Relaxed structures: P-62m Pd2Si(10-10) on P21/m V2O5(001)

1 cell of Pd2Si(10-10) on 1 of V2O5(001), with [0001] along [010]; the film is strained by +1.6% and −3.4% in the plane and +1.3% along its normal. The learned potential PET-MAD placed the film on the substrate, for up to three pairs of terminations. DFT then relaxed up to 6 Å on each side of the interface, with the rest of the substrate held and the rest of the film rigid, and the same atoms of each slab alone.

The interface (30 O, 18 Pd, 9 Si and 12 V atoms), relaxed in r2SCAN+rVV10:
69
Lattice="3.549 0 0 0 6.2482 0 0 0 50.4" pbc="T T F"
O 2.665 1.88 6.545
O 2.66 5.883 7.927
V 2.663 1.484 8.049
O 0.885 1.509 8.661
O 2.659 3.382 8.791
V 2.659 4.907 9.347
O 0.885 5.21 9.808
O 2.659 0.82 10.289
V 0.884 1.134 10.735
O 0.885 2.663 11.264
O 2.659 4.529 11.436
V 0.884 4.567 12.04
O 0.887 0.152 12.166
O 2.662 1.953 13.537
O 0.887 4.147 13.547
O 2.662 5.948 14.918
V 2.662 1.554 15.062
O 0.887 1.559 15.662
O 2.662 3.425 15.816
V 2.662 4.974 16.347
O 0.887 5.287 16.819
O 2.662 0.85 17.262
V 0.887 1.163 17.733
O 0.887 2.712 18.264
O 2.662 4.577 18.418
V 0.887 4.583 19.018
O 0.887 0.189 19.163
O 2.662 1.99 20.533
O 0.887 4.184 20.543
O 2.662 5.99 21.951
V 2.662 1.664 22.056
O 0.887 1.58 22.678
O 2.662 3.465 22.799
V 2.662 5.024 23.319
O 0.888 5.264 23.892
O 2.662 0.862 24.319
V 0.887 1.22 24.682
O 0.887 2.732 25.304
O 2.661 4.625 25.414
V 0.891 4.641 25.854
O 0.888 0.203 26.202
O 0.888 4.142 27.582
Pd 0.887 1.031 28.24
Si 0.887 3.216 28.93
Pd 2.662 5.442 29.349
Pd 2.662 2.179 30.206
Si 0.887 0.289 30.505
Pd 0.887 4.201 31.1
Pd 0.888 1.659 32.447
Si 2.662 3.314 32.541
Pd 2.662 5.805 32.725
Pd 0.888 4.08 34.013
Si 0.886 0.157 34.419
Pd 2.663 1.984 34.743
Pd 2.663 5.106 35.965
Si 0.887 3.281 36.288
Pd 0.889 0.952 36.692
Si 2.663 0.142 38.191
Pd 2.662 2.608 38.189
Pd 0.888 4.745 38.191
Pd 0.888 0.952 39.701
Si 0.888 3.29 40.072
Pd 2.662 5.076 40.364
Pd 2.662 2.085 41.593
Si 0.889 0.276 41.996
Pd 0.888 4.153 42.333
Pd 2.662 5.892 43.501
Si 2.663 3.417 43.785
Pd 0.887 1.831 43.881

The strained slab of P-62m Pd2Si(10-10) alone (18 Pd and 9 Si atoms), relaxed in r2SCAN+rVV10:
27
Lattice="3.549 0 0 0 6.2482 0 0 0 28.8" pbc="T T F"
Pd 0.889 0.865 6.681
Si 0.887 3.205 7.076
Pd 2.659 4.861 7.263
Pd 2.664 2.019 8.556
Si 0.906 0.169 8.862
Pd 0.887 4.117 9.325
Pd 0.888 1.631 10.771
Si 2.663 3.28 10.782
Pd 2.662 5.752 10.804
Pd 0.888 4.088 12.264
Si 0.886 0.166 12.67
Pd 2.662 1.993 12.994
Pd 2.663 5.115 14.216
Si 0.887 3.29 14.54
Pd 0.889 0.961 14.944
Si 2.663 0.151 16.442
Pd 2.662 2.617 16.441
Pd 0.887 4.754 16.442
Pd 0.887 0.961 17.953
Si 0.888 3.299 18.323
Pd 2.662 5.085 18.615
Pd 2.662 2.094 19.844
Si 0.888 0.285 20.247
Pd 0.888 4.162 20.584
Pd 2.661 5.901 21.752
Si 2.663 3.426 22.036
Pd 0.887 1.84 22.133

The interface (30 O, 18 Pd, 9 Si and 12 V atoms), relaxed in r2SCAN+rVV10:
69
Lattice="3.549 0 0 0 6.2482 0 0 0 51.2" pbc="T T F"
O 2.665 1.88 6.78
O 2.66 5.883 8.162
V 2.663 1.484 8.284
O 0.885 1.509 8.896
O 2.659 3.382 9.026
V 2.659 4.907 9.582
O 0.885 5.21 10.043
O 2.659 0.82 10.524
V 0.884 1.134 10.97
O 0.885 2.663 11.499
O 2.659 4.529 11.671
V 0.884 4.567 12.275
O 0.887 0.152 12.401
O 2.662 1.953 13.772
O 0.887 4.147 13.782
O 2.662 5.948 15.153
V 2.662 1.554 15.297
O 0.887 1.559 15.897
O 2.662 3.425 16.051
V 2.662 4.974 16.582
O 0.887 5.287 17.053
O 2.662 0.85 17.497
V 0.887 1.163 17.968
O 0.887 2.712 18.499
O 2.662 4.577 18.653
V 0.887 4.583 19.253
O 0.887 0.189 19.398
O 2.662 1.99 20.768
O 0.887 4.184 20.778
O 2.665 6.002 22.186
V 2.664 1.664 22.29
O 0.89 1.601 22.903
O 2.665 3.482 23.031
V 2.665 5.032 23.558
O 0.891 5.285 24.119
O 2.665 0.918 24.543
V 0.89 1.279 24.926
O 0.89 2.782 25.546
O 2.667 4.671 25.641
V 0.892 4.732 26.108
O 0.89 0.251 26.401
O 0.9 4.22 27.809
Pd 2.686 1.746 29.077
Si 0.911 3.353 29.229
Pd 0.912 5.82 29.617
Pd 2.686 4.005 30.862
Si 2.687 0.2 31.069
Pd 0.912 1.866 31.26
Pd 0.912 5.531 32.565
Si 0.913 3.265 33.102
Pd 2.687 1.323 33.393
Pd 2.687 4.542 34.567
Si 0.911 0.119 34.891
Pd 0.914 2.448 35.295
Pd 2.687 0.791 36.792
Si 2.688 3.258 36.793
Pd 0.912 4.903 36.793
Pd 0.912 2.444 38.289
Si 0.91 0.119 38.695
Pd 2.687 4.54 39.019
Pd 2.686 1.369 40.178
Si 0.918 3.277 40.512
Pd 0.911 5.571 40.973
Pd 0.909 1.811 42.334
Si 2.684 0.176 42.505
Pd 2.683 4 42.552
Pd 0.909 5.7 44
Si 0.909 3.339 44.246
Pd 2.681 1.769 44.476

The strained slab of P-62m Pd2Si(10-10) alone (18 Pd and 9 Si atoms), relaxed in r2SCAN+rVV10:
27
Lattice="3.549 0 0 0 6.2482 0 0 0 28.8" pbc="T T F"
Pd 2.695 1.812 6.72
Si 0.92 3.381 6.946
Pd 0.92 5.72 7.183
Pd 2.694 4.014 8.624
Si 2.695 0.202 8.667
Pd 0.92 1.841 8.855
Pd 0.92 5.568 10.199
Si 0.923 3.281 10.691
Pd 2.695 1.362 11
Pd 2.696 4.554 12.173
Si 0.92 0.131 12.496
Pd 0.922 2.46 12.901
Pd 2.695 0.803 14.397
Si 2.696 3.27 14.399
Pd 0.92 4.915 14.399
Pd 0.921 2.456 15.895
Si 0.919 0.131 16.301
Pd 2.695 4.552 16.625
Pd 2.695 1.381 17.784
Si 0.926 3.289 18.117
Pd 0.92 5.583 18.579
Pd 0.917 1.823 19.94
Si 2.693 0.188 20.111
Pd 2.692 4.012 20.158
Pd 0.918 5.712 21.606
Si 0.917 3.351 21.852
Pd 2.69 1.781 22.082

The interface (30 O, 18 Pd, 9 Si and 12 V atoms), relaxed in r2SCAN+rVV10:
69
Lattice="3.549 0 0 0 6.2482 0 0 0 51.2" pbc="T T F"
O 2.665 1.88 6.608
O 2.66 5.883 7.989
V 2.663 1.484 8.112
O 0.885 1.509 8.724
O 2.659 3.382 8.854
V 2.659 4.907 9.41
O 0.885 5.21 9.871
O 2.659 0.82 10.352
V 0.884 1.134 10.798
O 0.885 2.663 11.327
O 2.659 4.529 11.499
V 0.884 4.567 12.103
O 0.887 0.152 12.229
O 2.662 1.953 13.6
O 0.887 4.147 13.61
O 2.662 5.948 14.981
V 2.662 1.554 15.125
O 0.887 1.559 15.725
O 2.662 3.425 15.879
V 2.662 4.974 16.41
O 0.887 5.287 16.881
O 2.662 0.85 17.325
V 0.887 1.163 17.796
O 0.887 2.712 18.327
O 2.662 4.577 18.481
V 0.887 4.583 19.081
O 0.887 0.189 19.225
O 2.662 1.99 20.596
O 0.887 4.184 20.606
O 2.663 6.003 22.017
V 2.662 1.659 22.117
O 0.888 1.602 22.729
O 2.663 3.48 22.858
V 2.663 5.029 23.391
O 0.888 5.288 23.946
O 2.663 0.915 24.375
V 0.889 1.286 24.742
O 0.889 2.785 25.348
O 2.663 4.673 25.467
V 0.885 4.758 25.95
O 0.889 0.252 26.237
O 0.889 4.223 27.614
Pd 2.67 1.998 29.188
Si 0.895 3.654 29.168
Pd 0.895 6.174 29.646
Pd 2.67 4.329 30.654
Si 2.67 0.46 31.101
Pd 0.895 2.321 31.509
Pd 0.895 5.203 32.703
Si 2.67 3.462 32.983
Pd 2.67 1.115 33.376
Si 0.896 0.31 34.888
Pd 0.895 2.776 34.886
Pd 2.669 4.912 34.888
Pd 2.67 1.123 36.384
Si 2.668 3.449 36.79
Pd 0.895 5.276 37.114
Pd 0.896 2.149 38.336
Si 2.669 0.324 38.659
Pd 2.671 4.244 39.063
Si 0.896 3.428 40.529
Pd 0.895 5.917 40.493
Pd 2.669 1.783 40.578
Pd 2.669 4.29 41.973
Si 2.671 0.341 42.49
Pd 0.894 2.22 42.79
Pd 0.897 5.097 43.976
Si 2.672 3.398 44.23
Pd 2.667 1.054 44.669

The strained slab of P-62m Pd2Si(10-10) alone (18 Pd and 9 Si atoms), relaxed in r2SCAN+rVV10:
27
Lattice="3.549 0 0 0 6.2482 0 0 0 28.8" pbc="T T F"
Pd 2.671 2.002 6.625
Si 0.897 3.608 6.747
Pd 0.897 6.056 7.069
Pd 2.671 4.315 8.201
Si 2.671 0.466 8.548
Pd 0.897 2.274 8.921
Pd 0.896 5.267 10.165
Si 2.672 3.476 10.476
Pd 2.671 1.143 10.845
Si 0.897 0.336 12.355
Pd 0.896 2.803 12.353
Pd 2.67 4.939 12.355
Pd 2.671 1.15 13.851
Si 2.669 3.476 14.257
Pd 0.896 5.303 14.581
Pd 0.897 2.176 15.803
Si 2.67 0.351 16.126
Pd 2.672 4.271 16.531
Pd 2.67 1.81 18.046
Si 0.897 3.454 17.996
Pd 0.896 5.944 17.96
Pd 2.67 4.317 19.44
Si 2.673 0.368 19.957
Pd 0.895 2.247 20.257
Pd 0.898 5.124 21.443
Si 2.673 3.424 21.697
Pd 2.667 1.081 22.136
